Relaxed surfaces of IrBa4O7 (P-1)

Miller indices refer to the conventional cell with roughly a = 6.6 Å, b = 6.0 Å, c = 11.2 Å, alpha = 89.9°, beta = 101.3°, gamma = 90.0°. A slab's termination, or an adsorbate's site, needn't be the most stable one. Unless it was free, the lattice is the bulk crystal's, which may come from another functional.

A (001) slab with H added as an adsorbate (16 Ba, 1 H, 4 Ir and 28 O atoms, net moment 1 μB), relaxed in r2SCAN with the first 20 atoms held:
49
Lattice="0.9269 8.8809 0 -8.9349 0 0 0 0 24.8824" pbc="T T F"
O -6.919 0.349 6.75
O -1.995 4.794 6.751
Ba -4.877 1.68 6.987
O -6.856 3.677 6.979
Ba 0.052 6.119 6.988
O -1.923 8.117 6.978
Ba 0.162 1.88 7.138
Ba -3.844 6.327 7.137
O -2.435 1.494 8.45
O -6.448 5.933 8.459
O -4.721 3.794 8.741
O 0.213 8.235 8.739
Ir -6.618 4.079 8.837
Ir -1.683 8.523 8.835
O 0.366 4.245 9.018
O -3.635 8.691 9.016
Ba -2.179 3.952 9.108
Ba -6.18 8.391 9.108
O -6.859 2.159 9.266
O -1.927 6.603 9.267
O -2.497 0.017 10.744
Ba -4.677 1.835 10.835
O -6.494 4.417 10.771
Ba 0.278 6.293 10.855
Ba -8.291 2.615 11.522
Ba -3.318 7.018 11.544
O -6.486 0.018 11.603
O -1.498 4.368 11.642
O -1.101 6.775 13.048
O -6.135 2.243 13.145
Ba -1.866 0.562 13.232
O -4.411 0.179 13.336
Ba -5.811 4.862 13.33
Ir -6.363 0.318 13.513
O -8.401 4.613 13.494
Ir -1.394 4.809 13.547
O -8.265 0.59 13.634
O -3.254 5.153 13.678
O -5.611 7.337 13.853
O -1.62 2.958 14.158
Ba 0.715 7.089 15.146
Ba -4.154 2.417 15.284
O -6.116 0.644 15.4
Ba -8.005 2.656 15.397
Ba -3.217 7.28 15.397
O -1.229 5.239 15.615
O -1.168 8.587 15.609
O -5.957 3.986 15.669
H -1.536 4.379 15.933

A (001) slab with H added as an adsorbate (16 Ba, 1 H, 4 Ir and 28 O atoms, net moment 1 μB), relaxed in r2SCAN with the first 20 atoms held:
49
Lattice="0.9269 8.8809 0 -8.9349 0 0 0 0 24.8824" pbc="T T F"
O -6.919 0.349 6.75
O -1.995 4.794 6.751
Ba -4.877 1.68 6.987
O -6.856 3.677 6.979
Ba 0.052 6.119 6.988
O -1.923 8.117 6.978
Ba 0.162 1.88 7.138
Ba -3.844 6.327 7.137
O -2.435 1.494 8.45
O -6.448 5.933 8.459
O -4.721 3.794 8.741
O 0.213 8.235 8.739
Ir -6.618 4.079 8.837
Ir -1.683 8.523 8.835
O 0.366 4.245 9.018
O -3.635 8.691 9.016
Ba -2.179 3.952 9.108
Ba -6.18 8.391 9.108
O -6.859 2.159 9.266
O -1.927 6.603 9.267
O -2.519 0.033 10.749
Ba -4.714 1.843 10.843
O -6.469 4.407 10.766
Ba 0.338 6.281 10.85
Ba -8.282 2.602 11.525
Ba -3.402 7.038 11.508
O -6.545 0.023 11.596
O -1.539 4.322 11.691
O -1.011 6.795 13.007
O -6.145 2.184 13.2
Ba -1.994 0.556 13.267
O -4.539 0.058 13.428
O -8.359 4.562 13.413
Ba -5.792 4.781 13.381
Ir -6.493 0.269 13.519
Ir -1.403 4.945 13.505
O -3.324 5.378 13.54
O -8.39 0.659 13.568
O -5.836 7.3 13.814
O -1.913 3.026 14.3
H -1.924 3.469 15.165
Ba 0.678 7.093 15.183
O -6.372 0.551 15.433
Ba -8.1 2.736 15.388
O -1.24 5.286 15.386
Ba -3.282 7.119 15.427
Ba -4.404 2.138 15.503
O -1.297 8.587 15.596
O -6.013 3.9 15.768

A (001) slab with H added as an adsorbate (16 Ba, 1 H, 4 Ir and 28 O atoms, net moment 1 μB), relaxed in r2SCAN with the first 20 atoms held:
49
Lattice="0.9269 8.8809 0 -8.9349 0 0 0 0 24.8824" pbc="T T F"
O -6.919 0.349 6.75
O -1.995 4.794 6.751
Ba -4.877 1.68 6.987
O -6.856 3.677 6.979
Ba 0.052 6.119 6.988
O -1.923 8.117 6.978
Ba 0.162 1.88 7.138
Ba -3.844 6.327 7.137
O -2.435 1.494 8.45
O -6.448 5.933 8.459
O -4.721 3.794 8.741
O 0.213 8.235 8.739
Ir -6.618 4.079 8.837
Ir -1.683 8.523 8.835
O 0.366 4.245 9.018
O -3.635 8.691 9.016
Ba -2.179 3.952 9.108
Ba -6.18 8.391 9.108
O -6.859 2.159 9.266
O -1.927 6.603 9.267
O -6.508 4.432 10.759
O -1.527 8.842 10.762
Ba -4.662 1.903 10.882
Ba 0.222 6.271 10.852
Ba -8.29 2.588 11.51
Ba -3.408 7.067 11.523
O -1.47 4.387 11.575
O -6.658 0.126 11.671
O -4.277 0.538 13.147
O -6.316 2.342 13.244
O -1.441 6.569 13.204
Ba -5.905 4.965 13.269
Ba -1.785 0.265 13.357
O 0.49 4.736 13.427
Ir -6.167 0.337 13.524
O -3.378 4.618 13.519
Ir -1.473 4.622 13.497
O -1.325 2.73 13.746
O -5.029 7.281 13.672
O -8.178 0.044 14.171
H -6.903 8.837 15.071
Ba -4.128 2.572 15.176
Ba -7.963 2.737 15.348
O -5.926 0.599 15.403
O -1.402 4.883 15.421
Ba 0.493 6.571 15.501
Ba -3.262 6.978 15.471
O -6.03 4.163 15.689
O -1.191 8.262 15.708

A (001) slab with H added as an adsorbate (16 Ba, 1 H, 4 Ir and 28 O atoms, net moment 1 μB), relaxed in r2SCAN with the first 20 atoms held:
49
Lattice="0.9269 8.8809 0 -8.9349 0 0 0 0 24.8824" pbc="T T F"
O -6.919 0.349 6.75
O -1.995 4.794 6.751
Ba -4.877 1.68 6.987
O -6.856 3.677 6.979
Ba 0.052 6.119 6.988
O -1.923 8.117 6.978
Ba 0.162 1.88 7.138
Ba -3.844 6.327 7.137
O -2.435 1.494 8.45
O -6.448 5.933 8.459
O -4.721 3.794 8.741
O 0.213 8.235 8.739
Ir -6.618 4.079 8.837
Ir -1.683 8.523 8.835
O 0.366 4.245 9.018
O -3.635 8.691 9.016
Ba -2.179 3.952 9.108
Ba -6.18 8.391 9.108
O -6.859 2.159 9.266
O -1.927 6.603 9.267
O -6.516 4.433 10.737
O -1.538 8.877 10.77
Ba -4.648 1.836 10.857
Ba 0.238 6.283 10.872
Ba -8.323 2.611 11.544
Ba -3.305 7.035 11.547
O -1.609 4.562 11.626
O -5.44 8.85 11.659
O -6.072 2.302 13.103
Ba -5.834 4.973 13.11
Ba -1.794 0.414 13.301
O -8.374 4.643 13.295
O -1.217 6.765 13.278
O -4.34 0.195 13.471
Ir -1.437 4.76 13.546
Ir -6.304 0.371 13.574
O -8.203 0.63 13.598
O -3.405 4.974 13.705
O -1.609 2.817 13.818
O -5.551 7.389 14
Ba -4.239 2.735 15.131
Ba -8.01 6.619 15.203
Ba -8.127 2.787 15.292
Ba -3.2 7.04 15.292
O -6.117 0.854 15.411
O -1.174 5.033 15.424
O -6.227 4.382 15.564
O -0.972 8.473 15.965
H -1.792 0.071 16.79

A (001) slab (16 Ba, 4 Ir and 28 O atoms), relaxed in r2SCAN with the first 20 atoms held:
48
Lattice="0.9269 8.8809 0 -8.9349 0 0 0 0 24.8824" pbc="T T F"
O -6.919 0.349 6.75
O -1.995 4.794 6.751
Ba -4.877 1.68 6.987
O -6.856 3.677 6.979
Ba 0.052 6.119 6.988
O -1.923 8.117 6.978
Ba 0.162 1.88 7.138
Ba -3.844 6.327 7.137
O -2.435 1.494 8.45
O -6.448 5.933 8.459
O -4.721 3.794 8.741
O 0.213 8.235 8.739
Ir -6.618 4.079 8.837
Ir -1.683 8.523 8.835
O 0.366 4.245 9.018
O -3.635 8.691 9.016
Ba -2.179 3.952 9.108
Ba -6.18 8.391 9.108
O -6.859 2.159 9.266
O -1.927 6.603 9.267
Ba -4.665 1.841 10.85
O -6.494 4.43 10.757
Ba 0.265 6.282 10.846
O -1.561 8.878 10.754
Ba -8.285 2.598 11.53
Ba -3.355 7.043 11.533
O -6.456 0.009 11.626
O -1.529 4.448 11.626
O -6.083 2.28 13.114
O -1.155 6.72 13.112
Ba -1.841 0.489 13.278
Ba -5.848 4.93 13.275
O -4.389 0.181 13.374
O -8.394 4.622 13.367
Ir -6.34 0.361 13.546
Ir -1.41 4.8 13.543
O -8.236 0.662 13.632
O -3.306 5.099 13.634
O -1.599 2.95 13.93
O -5.602 7.391 13.93
Ba -4.191 2.551 15.246
Ba -8.188 6.991 15.247
O -6.111 0.765 15.404
Ba -8.084 2.764 15.395
O -1.172 5.203 15.403
Ba -3.147 7.195 15.397
O -6.038 4.091 15.634
O -1.104 8.525 15.633
